Relaxed structures: Fd-3m MgAl2O4(100) on Fm-3m GeTe(100)

1 cell of MgAl2O4(100) on 2 of GeTe(100), with [01-1] along [001]; the film is strained by +4.3% and +4.3% in the plane and −4.9% along its normal. The learned potential PET-MAD placed the film on the substrate, for up to three pairs of terminations. DFT then relaxed up to 6 Å on each side of the interface, with the rest of the substrate held and the rest of the film rigid, and the same atoms of each slab alone.

The strained slab of Fd-3m MgAl2O4(100) alone (18 Al, 9 Mg and 36 O atoms), relaxed in r2SCAN+rVV10:
63
Lattice="4.2036 4.2036 0 -4.2036 4.2036 0 0 0 32" pbc="T T F"
O -0.426 0.917 6.932
O 0.787 3.964 7.474
Al 2.323 4.681 7.567
Mg 0.752 1.933 7.99
O -1.97 4.693 9.214
Al 0.018 4.752 9.172
O 0.255 6.653 9.163
O 2.146 5.057 9.301
O -0.249 2.827 9.425
Al -2.156 2.757 9.477
Mg 3.325 3.718 10.24
O -0.123 4.699 11.114
O 2.008 2.624 11.243
Al 0.028 2.754 11.231
Al -2.064 4.903 11.186
O 0.195 0.8 11.274
O -1.984 2.955 11.263
Mg 1.055 5.875 12.185
Al 0.045 0.665 13.134
O 0.187 2.621 13.087
Al 2.146 2.767 13.134
O -2.199 5.016 13.088
O 2.289 4.722 13.181
O -0.096 7.118 13.181
Mg -1.006 3.817 14.092
O -0.102 0.524 15.005
O 2.293 2.909 15.005
O -2.203 2.625 15.098
Al 2.146 4.868 15.051
O 0.191 5.011 15.097
Al 0.045 6.97 15.051
Mg 1.095 1.716 16.011
O 2.005 5.016 16.922
O 0.187 6.824 16.921
Al -2.057 2.767 16.968
O -0.096 2.914 17.015
O -1.915 4.722 17.015
Al 0.045 4.868 16.968
Mg 3.197 3.817 17.926
O -1.911 2.909 18.839
O -0.102 4.727 18.839
O 0.191 0.808 18.931
O 2 2.624 18.932
Al 0.045 2.767 18.886
Al -2.058 4.868 18.886
Mg 1.052 5.958 19.832
O 0.178 2.614 20.743
Al 0.08 0.671 20.831
Al 2.135 2.787 20.784
O 2.34 4.8 20.752
O -2.201 5.008 20.773
O -0.123 7.137 20.901
Mg -1.108 3.691 21.766
Al 2.136 4.969 22.541
O 2.211 3.063 22.59
O 0.233 4.869 22.709
O -0.128 0.578 22.809
Al -0.076 6.982 22.843
O -2.374 2.561 22.851
Mg 1.282 2.027 23.984
Al -0.175 4.657 24.436
O -0.915 6.182 24.545
O 0.266 3.195 25.059
